Relaxed structures from a DFT study of H2 adsorbed on Rh(111) precovered with 3.0 CH2CHCH2 per nm²

They can include metastable forms and reference structures, such as a clean host or a free molecule. Learned potentials proposed many of the starting structures, and made any amorphous part.

A slab (C9H17Rh64), relaxed in rev-vdW-DF2 with the first 32 atoms held:
90
Lattice="10.7803 0 0 -5.3901 9.336 0 0 0 22.5" pbc="T T F"
Rh 0 1.556 6
Rh 2.695 1.556 6
Rh 5.39 1.556 6
Rh 8.085 1.556 6
Rh -1.347 3.89 6
Rh 1.347 3.89 6
Rh 4.043 3.89 6
Rh 6.738 3.89 6
Rh -2.695 6.224 6
Rh 0 6.224 6
Rh 2.695 6.224 6
Rh 5.39 6.224 6
Rh -4.043 8.558 6
Rh -1.348 8.558 6
Rh 1.348 8.558 6
Rh 4.043 8.558 6
Rh 1.347 0.778 8.2
Rh 4.043 0.778 8.2
Rh 6.738 0.778 8.2
Rh 9.433 0.778 8.2
Rh 0 3.112 8.2
Rh 2.695 3.112 8.2
Rh 5.39 3.112 8.2
Rh 8.085 3.112 8.2
Rh -1.347 5.446 8.2
Rh 1.347 5.446 8.2
Rh 4.043 5.446 8.2
Rh 6.738 5.446 8.2
Rh -2.695 7.78 8.2
Rh 0 7.78 8.2
Rh 2.695 7.78 8.2
Rh 5.39 7.78 8.2
Rh 4.038 2.335 10.345
Rh 0.006 0.001 10.385
Rh 8.084 0.009 10.397
Rh 1.335 2.348 10.381
Rh 6.739 2.34 10.382
Rh 9.422 2.323 10.361
Rh -0.006 4.663 10.373
Rh 2.685 4.676 10.383
Rh 5.397 4.674 10.382
Rh 8.074 4.675 10.371
Rh -1.341 7.008 10.37
Rh 1.358 7.005 10.362
Rh 4.032 7.006 10.399
Rh 6.725 7.018 10.361
Rh -2.703 9.332 10.384
Rh -0.009 9.325 10.382
Rh -0.011 1.577 12.513
Rh 2.688 1.581 12.501
Rh 5.353 1.56 12.499
Rh -1.355 3.9 12.498
Rh 4.048 3.878 12.506
Rh -2.704 6.221 12.495
Rh -0.02 6.23 12.502
Rh 5.391 6.227 12.511
Rh 1.323 8.56 12.512
Rh 8.052 1.571 12.632
Rh 2.688 6.206 12.629
Rh -4.033 8.572 12.63
Rh 4.024 8.562 12.639
Rh 1.332 3.883 12.719
Rh 6.719 3.909 12.727
Rh -1.342 8.563 12.722
H 4.408 9.049 14.186
H 3.802 8.334 14.279
C 7.808 1.923 14.702
C 7.589 3.365 14.72
C 1.342 4.917 14.713
C 2.468 5.844 14.702
C -2.262 8.064 14.717
C -3.627 8.577 14.705
C 1.456 3.502 14.818
C 6.315 3.994 14.821
C -1.092 8.866 14.823
H -2.304 3.99 14.896
H 0.348 5.358 14.882
H -2.15 6.982 14.883
H 6.952 1.324 15.048
H 1.66 0.275 15.065
H 4.184 0.588 15.087
H 2.428 3.074 15.087
H 5.448 3.378 15.085
H 3.417 5.419 15.061
H 8.752 1.607 15.165
H 0.592 2.926 15.166
H 6.263 5.028 15.174
H 2.249 6.82 15.155
H -4.367 7.9 15.152
H -0.164 8.406 15.175

A slab (C9H17Rh64), relaxed in rev-vdW-DF2 with the first 32 atoms held:
90
Lattice="10.7803 0 0 -5.3901 9.336 0 0 0 22.5" pbc="T T F"
Rh 0 1.556 6
Rh 2.695 1.556 6
Rh 5.39 1.556 6
Rh 8.085 1.556 6
Rh -1.347 3.89 6
Rh 1.347 3.89 6
Rh 4.043 3.89 6
Rh 6.738 3.89 6
Rh -2.695 6.224 6
Rh 0 6.224 6
Rh 2.695 6.224 6
Rh 5.39 6.224 6
Rh -4.043 8.558 6
Rh -1.348 8.558 6
Rh 1.348 8.558 6
Rh 4.043 8.558 6
Rh 1.347 0.778 8.2
Rh 4.043 0.778 8.2
Rh 6.738 0.778 8.2
Rh 9.433 0.778 8.2
Rh 0 3.112 8.2
Rh 2.695 3.112 8.2
Rh 5.39 3.112 8.2
Rh 8.085 3.112 8.2
Rh -1.347 5.446 8.2
Rh 1.347 5.446 8.2
Rh 4.043 5.446 8.2
Rh 6.738 5.446 8.2
Rh -2.695 7.78 8.2
Rh 0 7.78 8.2
Rh 2.695 7.78 8.2
Rh 5.39 7.78 8.2
Rh 2.692 0.006 10.345
Rh -0.006 0.011 10.373
Rh 5.394 0.007 10.388
Rh 1.338 2.343 10.391
Rh 4.048 2.335 10.379
Rh 6.73 2.338 10.376
Rh 9.429 2.327 10.373
Rh -2.689 4.673 10.37
Rh 0.007 4.673 10.362
Rh 2.677 4.663 10.377
Rh 5.382 4.681 10.358
Rh -1.365 6.994 10.374
Rh 1.343 7.022 10.378
Rh 4.048 7.004 10.378
Rh 6.729 7.001 10.379
Rh 2.683 9.334 10.371
Rh 2.701 1.549 12.51
Rh 8.075 1.587 12.508
Rh -1.359 3.909 12.5
Rh 4.036 3.915 12.5
Rh 6.736 3.89 12.494
Rh -0.022 6.245 12.498
Rh 2.692 6.215 12.525
Rh -4.028 8.577 12.525
Rh -1.38 8.564 12.499
Rh 5.385 6.223 12.63
Rh 4.028 8.576 12.553
Rh -0.006 1.596 12.714
Rh 5.37 1.591 12.725
Rh 1.344 3.917 12.711
Rh -2.701 6.238 12.724
Rh 1.294 8.571 12.729
H 2.729 7.734 13.523
H 5.397 9.287 13.518
C 0.437 3.521 14.723
C 7.103 5.7 14.723
C 5.72 6.161 14.708
C 6.129 1.081 14.754
C 4.893 1.783 14.803
C 0.167 2.09 14.766
C 1.736 4.093 14.809
C -2.544 6.552 14.831
C 0.867 8.965 14.771
H 7.047 1.654 14.948
H -0.425 4.188 14.864
H 7.262 4.623 14.884
H -0.057 8.432 15.04
H 3.982 1.228 15.058
H 4.897 2.828 15.127
H 2.568 3.447 15.106
H 1.837 5.139 15.111
H 4.992 5.446 15.115
H 5.565 7.181 15.083
H -2.713 7.605 15.086
H 0.993 1.484 15.165
H -0.802 1.817 15.205
H -1.602 6.141 15.207
H 1.736 8.59 15.326

A slab (C9H17Rh64), relaxed in rev-vdW-DF2 with the first 32 atoms held:
90
Lattice="10.7803 0 0 -5.3901 9.336 0 0 0 22.5" pbc="T T F"
Rh 0 1.556 6
Rh 2.695 1.556 6
Rh 5.39 1.556 6
Rh 8.085 1.556 6
Rh -1.347 3.89 6
Rh 1.347 3.89 6
Rh 4.043 3.89 6
Rh 6.738 3.89 6
Rh -2.695 6.224 6
Rh 0 6.224 6
Rh 2.695 6.224 6
Rh 5.39 6.224 6
Rh -4.043 8.558 6
Rh -1.348 8.558 6
Rh 1.348 8.558 6
Rh 4.043 8.558 6
Rh 1.347 0.778 8.2
Rh 4.043 0.778 8.2
Rh 6.738 0.778 8.2
Rh 9.433 0.778 8.2
Rh 0 3.112 8.2
Rh 2.695 3.112 8.2
Rh 5.39 3.112 8.2
Rh 8.085 3.112 8.2
Rh -1.347 5.446 8.2
Rh 1.347 5.446 8.2
Rh 4.043 5.446 8.2
Rh 6.738 5.446 8.2
Rh -2.695 7.78 8.2
Rh 0 7.78 8.2
Rh 2.695 7.78 8.2
Rh 5.39 7.78 8.2
Rh 1.347 2.329 10.343
Rh 5.374 0.001 10.378
Rh 8.089 0.013 10.38
Rh 6.738 2.333 10.36
Rh 9.426 2.337 10.379
Rh 4.044 2.35 10.379
Rh -2.698 4.679 10.369
Rh -0.022 4.662 10.379
Rh 2.699 4.67 10.373
Rh 5.389 4.67 10.387
Rh -1.357 7.016 10.366
Rh 1.354 6.999 10.361
Rh 4.051 7 10.368
Rh 6.725 7.009 10.395
Rh -2.699 9.327 10.39
Rh 5.392 9.329 10.377
Rh 0.019 1.577 12.524
Rh 2.684 1.589 12.5
Rh 5.387 1.558 12.503
Rh 1.335 3.882 12.503
Rh 6.737 3.901 12.496
Rh -2.689 6.222 12.502
Rh -0.005 6.212 12.503
Rh 2.652 6.213 12.535
Rh 1.331 8.576 12.533
Rh 8.073 1.571 12.621
Rh 5.388 6.205 12.617
Rh 4.031 8.561 12.556
Rh -1.341 3.888 12.725
Rh 4.04 3.878 12.722
Rh -4.01 8.563 12.736
Rh -1.324 8.555 12.709
H 10.729 0.027 13.524
H 2.657 7.793 13.538
C 8.196 1.922 14.699
C 8.509 3.346 14.723
C 4.02 4.915 14.712
C 5.101 5.895 14.691
C -2.086 8.085 14.745
C 4.199 3.508 14.823
C -0.958 3.884 14.829
C -3.438 8.626 14.776
C -0.907 8.88 14.793
H 7.67 4.033 14.9
H 3.008 5.309 14.881
H -1.983 7.007 14.926
H 1.895 0.34 15.099
H 4.387 0.603 15.055
H 8.993 1.265 15.072
H 7.211 1.661 15.111
H 5.189 3.123 15.093
H -0.135 3.204 15.076
H 6.056 5.539 15.103
H 4.812 6.877 15.086
H 0.035 8.416 15.097
H 3.36 2.9 15.176
H -0.828 4.905 15.198
H -4.172 7.998 15.292

A slab (C9H17Rh64), relaxed in rev-vdW-DF2 with the first 32 atoms held:
90
Lattice="10.7803 0 0 -5.3901 9.336 0 0 0 22.5" pbc="T T F"
Rh 0 1.556 6
Rh 2.695 1.556 6
Rh 5.39 1.556 6
Rh 8.085 1.556 6
Rh -1.347 3.89 6
Rh 1.347 3.89 6
Rh 4.043 3.89 6
Rh 6.738 3.89 6
Rh -2.695 6.224 6
Rh 0 6.224 6
Rh 2.695 6.224 6
Rh 5.39 6.224 6
Rh -4.043 8.558 6
Rh -1.348 8.558 6
Rh 1.348 8.558 6
Rh 4.043 8.558 6
Rh 1.347 0.778 8.2
Rh 4.043 0.778 8.2
Rh 6.738 0.778 8.2
Rh 9.433 0.778 8.2
Rh 0 3.112 8.2
Rh 2.695 3.112 8.2
Rh 5.39 3.112 8.2
Rh 8.085 3.112 8.2
Rh -1.347 5.446 8.2
Rh 1.347 5.446 8.2
Rh 4.043 5.446 8.2
Rh 6.738 5.446 8.2
Rh -2.695 7.78 8.2
Rh 0 7.78 8.2
Rh 2.695 7.78 8.2
Rh 5.39 7.78 8.2
Rh 1.343 2.338 10.348
Rh 8.083 0.014 10.374
Rh 4.041 2.346 10.368
Rh 6.739 2.332 10.365
Rh 9.422 2.339 10.384
Rh -2.697 4.677 10.377
Rh -0.023 4.665 10.385
Rh 2.691 4.679 10.386
Rh 5.389 4.663 10.369
Rh -1.347 7.014 10.363
Rh 1.355 6.994 10.387
Rh 4.026 7.003 10.366
Rh 6.725 7.007 10.374
Rh -5.382 9.328 10.381
Rh -2.699 9.332 10.383
Rh -0.014 9.334 10.376
Rh 0.011 1.56 12.509
Rh 2.681 1.591 12.501
Rh 5.376 1.568 12.512
Rh 1.32 3.883 12.504
Rh 6.703 3.911 12.516
Rh -2.71 6.226 12.502
Rh -0.023 6.237 12.515
Rh 5.382 6.246 12.501
Rh 1.333 8.58 12.517
Rh 4.024 8.569 12.505
Rh 8.082 1.548 12.626
Rh 4.023 3.884 12.639
Rh -1.344 8.582 12.633
Rh -1.359 3.903 12.716
Rh 2.673 6.242 12.724
Rh -4.057 8.573 12.73
C 8.249 1.877 14.702
C 8.439 3.32 14.702
C 3.778 4.213 14.705
C 3.579 5.657 14.719
C -3.084 8.072 14.721
C -1.725 8.598 14.707
H 7.534 3.933 14.84
C -1.085 3.978 14.831
C 2.316 6.304 14.829
C -4.262 8.864 14.833
H 4.477 6.27 14.884
H -3.189 6.989 14.883
H 3.763 0.299 15.059
H 1.238 0.586 15.098
H 9.108 1.296 15.069
H 7.294 1.536 15.124
H -0.215 3.383 15.13
H 2.914 3.626 15.051
H 1.444 5.697 15.097
H -0.967 7.932 15.141
H 4.721 3.87 15.153
H -1.072 5.015 15.18
H 2.28 7.339 15.181
H 5.6 8.398 15.202
H 6.07 5.341 16.845
H 6.693 5.741 16.974

A slab (C9H17Rh64), relaxed in rev-vdW-DF2 with the first 32 atoms held:
90
Lattice="10.7803 0 0 -5.3901 9.336 0 0 0 25" pbc="T T F"
Rh 0 1.556 6
Rh 2.695 1.556 6
Rh 5.39 1.556 6
Rh 8.085 1.556 6
Rh -1.347 3.89 6
Rh 1.347 3.89 6
Rh 4.043 3.89 6
Rh 6.738 3.89 6
Rh -2.695 6.224 6
Rh 0 6.224 6
Rh 2.695 6.224 6
Rh 5.39 6.224 6
Rh -4.043 8.558 6
Rh -1.348 8.558 6
Rh 1.348 8.558 6
Rh 4.043 8.558 6
Rh 1.347 0.778 8.2
Rh 4.043 0.778 8.2
Rh 6.738 0.778 8.2
Rh 9.433 0.778 8.2
Rh 0 3.112 8.2
Rh 2.695 3.112 8.2
Rh 5.39 3.112 8.2
Rh 8.085 3.112 8.2
Rh -1.347 5.446 8.2
Rh 1.347 5.446 8.2
Rh 4.043 5.446 8.2
Rh 6.738 5.446 8.2
Rh -2.695 7.78 8.2
Rh 0 7.78 8.2
Rh 2.695 7.78 8.2
Rh 5.39 7.78 8.2
Rh 4.038 2.335 10.35
Rh 0.005 0.001 10.376
Rh 8.076 0.013 10.378
Rh 6.737 2.339 10.388
Rh 9.42 2.33 10.363
Rh 1.341 2.352 10.384
Rh -0.006 4.663 10.376
Rh 2.687 4.674 10.387
Rh 5.399 4.667 10.385
Rh 8.074 4.674 10.374
Rh -4.049 7.015 10.363
Rh -1.342 7.008 10.373
Rh 1.352 7.002 10.365
Rh 4.031 6.996 10.377
Rh -2.705 9.334 10.389
Rh -0.017 9.33 10.386
Rh -0.022 1.562 12.514
Rh 2.684 1.586 12.513
Rh 5.354 1.555 12.509
Rh -1.355 3.898 12.506
Rh 4.052 3.881 12.514
Rh -2.706 6.222 12.502
Rh -0.019 6.234 12.507
Rh 5.381 6.247 12.515
Rh 1.346 8.56 12.515
Rh 4.029 8.561 12.522
Rh 8.068 1.543 12.642
Rh 2.703 6.227 12.638
Rh -4.066 8.583 12.641
Rh 1.335 3.893 12.719
Rh 6.722 3.906 12.726
Rh -1.348 8.562 12.722
C 7.844 1.884 14.711
C 7.641 3.327 14.72
C 1.344 4.98 14.715
C 2.483 5.888 14.708
C -2.33 8.063 14.719
C -3.681 8.608 14.711
C 1.432 3.565 14.829
C 6.377 3.971 14.83
C -1.14 8.833 14.831
H -2.243 3.946 14.876
H 0.353 5.436 14.863
H -2.243 6.977 14.871
H 1.629 0.309 15.067
H 4.159 0.554 15.103
H 6.986 1.296 15.066
H 2.395 3.126 15.112
H 5.508 3.362 15.106
H 3.422 5.45 15.074
H 2.288 6.879 15.137
H 8.791 1.547 15.151
H 0.555 3.007 15.173
H 6.34 5.006 15.182
H -4.445 7.954 15.151
H -0.227 8.346 15.186
H 4.231 8.695 16.589
H 3.791 8.303 17.056

A slab (C9H17Rh64), relaxed in rev-vdW-DF2 with the first 32 atoms held:
90
Lattice="10.7803 0 0 -5.3901 9.336 0 0 0 25" pbc="T T F"
Rh 0 1.556 6
Rh 2.695 1.556 6
Rh 5.39 1.556 6
Rh 8.085 1.556 6
Rh -1.347 3.89 6
Rh 1.347 3.89 6
Rh 4.043 3.89 6
Rh 6.738 3.89 6
Rh -2.695 6.224 6
Rh 0 6.224 6
Rh 2.695 6.224 6
Rh 5.39 6.224 6
Rh -4.043 8.558 6
Rh -1.348 8.558 6
Rh 1.348 8.558 6
Rh 4.043 8.558 6
Rh 1.347 0.778 8.2
Rh 4.043 0.778 8.2
Rh 6.738 0.778 8.2
Rh 9.433 0.778 8.2
Rh 0 3.112 8.2
Rh 2.695 3.112 8.2
Rh 5.39 3.112 8.2
Rh 8.085 3.112 8.2
Rh -1.347 5.446 8.2
Rh 1.347 5.446 8.2
Rh 4.043 5.446 8.2
Rh 6.738 5.446 8.2
Rh -2.695 7.78 8.2
Rh 0 7.78 8.2
Rh 2.695 7.78 8.2
Rh 5.39 7.78 8.2
Rh 1.344 2.338 10.348
Rh 8.083 0.014 10.373
Rh 4.042 2.345 10.368
Rh 6.74 2.332 10.366
Rh 9.423 2.34 10.384
Rh -2.696 4.677 10.378
Rh -0.021 4.666 10.385
Rh 2.692 4.68 10.385
Rh 5.389 4.662 10.369
Rh -1.347 7.014 10.363
Rh 1.354 6.995 10.386
Rh 4.026 7.002 10.365
Rh 6.725 7.006 10.373
Rh -5.382 9.328 10.379
Rh -2.699 9.331 10.382
Rh -0.014 9.334 10.375
Rh 0.014 1.562 12.508
Rh 2.684 1.591 12.501
Rh 5.378 1.567 12.514
Rh 1.323 3.884 12.504
Rh 6.704 3.907 12.517
Rh -2.712 6.225 12.503
Rh -0.021 6.238 12.514
Rh 5.382 6.243 12.499
Rh 1.332 8.581 12.517
Rh 4.025 8.568 12.502
Rh 8.088 1.547 12.626
Rh 4.024 3.886 12.641
Rh -1.347 8.578 12.634
Rh -1.358 3.906 12.715
Rh 2.675 6.246 12.723
Rh -4.059 8.571 12.727
C 8.348 1.858 14.695
C 8.49 3.307 14.707
C 3.775 4.241 14.703
C 3.57 5.686 14.715
C -3.114 8.048 14.716
C -1.752 8.566 14.703
C -1.055 4.003 14.828
C 2.306 6.331 14.827
C -4.28 8.859 14.829
H 7.565 3.886 14.859
H 4.468 6.299 14.883
H -3.231 6.966 14.882
H 9.238 1.306 15.029
H 3.735 0.264 15.057
H 1.235 0.578 15.097
H 7.422 1.479 15.144
H -0.162 3.436 15.117
H 2.914 3.652 15.053
H 4.721 3.908 15.149
H 1.434 5.725 15.098
H -0.998 7.897 15.142
H -1.07 5.04 15.178
H 2.27 7.367 15.175
H 5.573 8.406 15.194
H 5.414 1.425 16.231
H 5.047 2.008 16.53

A slab (C9H15Rh64), relaxed in rev-vdW-DF2 with the first 32 atoms held:
88
Lattice="10.7803 0 0 -5.3901 9.336 0 0 0 22.5" pbc="T T F"
Rh 0 1.556 6
Rh 2.695 1.556 6
Rh 5.39 1.556 6
Rh 8.085 1.556 6
Rh -1.347 3.89 6
Rh 1.347 3.89 6
Rh 4.043 3.89 6
Rh 6.738 3.89 6
Rh -2.695 6.224 6
Rh 0 6.224 6
Rh 2.695 6.224 6
Rh 5.39 6.224 6
Rh -4.043 8.558 6
Rh -1.348 8.558 6
Rh 1.348 8.558 6
Rh 4.043 8.558 6
Rh 1.347 0.778 8.2
Rh 4.043 0.778 8.2
Rh 6.738 0.778 8.2
Rh 9.433 0.778 8.2
Rh 0 3.112 8.2
Rh 2.695 3.112 8.2
Rh 5.39 3.112 8.2
Rh 8.085 3.112 8.2
Rh -1.347 5.446 8.2
Rh 1.347 5.446 8.2
Rh 4.043 5.446 8.2
Rh 6.738 5.446 8.2
Rh -2.695 7.78 8.2
Rh 0 7.78 8.2
Rh 2.695 7.78 8.2
Rh 5.39 7.78 8.2
Rh 4.039 2.335 10.349
Rh 0.006 0.001 10.376
Rh 8.077 0.013 10.377
Rh 6.738 2.339 10.385
Rh 9.421 2.329 10.361
Rh 1.34 2.354 10.382
Rh -0.007 4.663 10.376
Rh 2.688 4.674 10.384
Rh 5.402 4.666 10.384
Rh 8.075 4.676 10.374
Rh -4.049 7.014 10.362
Rh -1.341 7.007 10.374
Rh 1.353 7.002 10.362
Rh 4.031 6.996 10.377
Rh -2.703 9.333 10.386
Rh -0.018 9.327 10.384
Rh -0.018 1.565 12.513
Rh 2.687 1.583 12.505
Rh 5.356 1.557 12.503
Rh -1.352 3.898 12.502
Rh 4.05 3.88 12.509
Rh -2.707 6.22 12.5
Rh -0.019 6.234 12.507
Rh 5.383 6.243 12.512
Rh 1.344 8.561 12.511
Rh 4.031 8.561 12.519
Rh 8.072 1.542 12.634
Rh 2.704 6.229 12.629
Rh -4.065 8.58 12.635
Rh 1.338 3.893 12.722
Rh 6.724 3.901 12.731
Rh -1.349 8.564 12.726
C 7.857 1.873 14.706
C 7.642 3.314 14.72
C 1.366 4.984 14.714
C 2.503 5.897 14.702
C -2.345 8.072 14.721
C -3.696 8.617 14.708
C 1.461 3.569 14.83
C 6.372 3.948 14.834
C -1.155 8.843 14.833
H -2.247 3.94 14.884
H 0.376 5.438 14.871
H -2.259 6.986 14.879
H 1.612 0.32 15.058
H 4.144 0.567 15.1
H 7.004 1.276 15.058
H 8.809 1.542 15.143
H 2.429 3.134 15.105
H 5.506 3.331 15.104
H 3.446 5.463 15.063
H 2.305 6.888 15.132
H -4.464 7.964 15.145
H 0.592 3.008 15.186
H 6.326 4.979 15.195
H -0.243 8.359 15.197
